Relaxed crystal structures

As2O3 (P21/c), relaxed in r2SCAN+rVV10:
{"group": "P2_1/c", "cell": {"a": 8.027, "b": 4.554, "c": 10.671, "beta": 124.9}, "sites": [["As", "4e", 0.0543, 0.2281, 0.3755], ["As", "4e", 0.4208, 0.6729, 0.3056], ["O", "4e", 0.0958, 0.6112, 0.8145], ["O", "4e", 0.1675, 0.6376, 0.1314], ["O", "4e", 0.4606, 0.0523, 0.2866]]}

NaPt2BeAs (I4/mmm), relaxed in r2SCAN+rVV10:
{"group": "I4/mmm", "cell": {"a": 4.004, "c": 19.774}, "sites": [["Na", "4e", 0, 0, 0.1931], ["Pt", "8g", 0, 0.5, 0.0711], ["Be", "2a", 0, 0, 0], ["Be", "2b", 0, 0, 0.5], ["As", "4e", 0, 0, 0.3469]]}

NaPt4Be2As2 (P4/mmm), relaxed in r2SCAN+rVV10:
{"group": "P4/mmm", "cell": {"a": 3.902, "c": 9.642}, "sites": [["Na", "1b", 0, 0, 0.5], ["Pt", "4i", 0, 0.5, 0.1503], ["Be", "1a", 0, 0, 0], ["Be", "1c", 0.5, 0.5, 0], ["As", "2h", 0.5, 0.5, 0.3211]]}

KNi2BeAs (I4/mmm), relaxed in r2SCAN+rVV10:
{"group": "I4/mmm", "cell": {"a": 3.703, "c": 27.296}, "sites": [["K", "4e", 0, 0, 0.1671], ["Ni", "8g", 0, 0.5, 0.0476], ["Be", "2a", 0, 0, 0], ["Be", "2b", 0, 0, 0.5], ["As", "4e", 0, 0, 0.4001]]}

BaOs2As2 (I4/mmm), relaxed in r2SCAN+rVV10:
{"group": "I4/mmm", "cell": {"a": 4.134, "c": 12.485}, "sites": [["Ba", "2a", 0, 0, 0], ["Os", "4d", 0, 0.5, 0.25], ["As", "4e", 0, 0, 0.3528]]}

NaNi2BeAs (I4/mmm), relaxed in r2SCAN+rVV10:
{"group": "I4/mmm", "cell": {"a": 3.751, "c": 19.287}, "sites": [["Na", "4e", 0, 0, 0.1949], ["Ni", "8g", 0, 0.5, 0.0664], ["Be", "2a", 0, 0, 0], ["Be", "2b", 0, 0, 0.5], ["As", "4e", 0, 0, 0.3595]]}
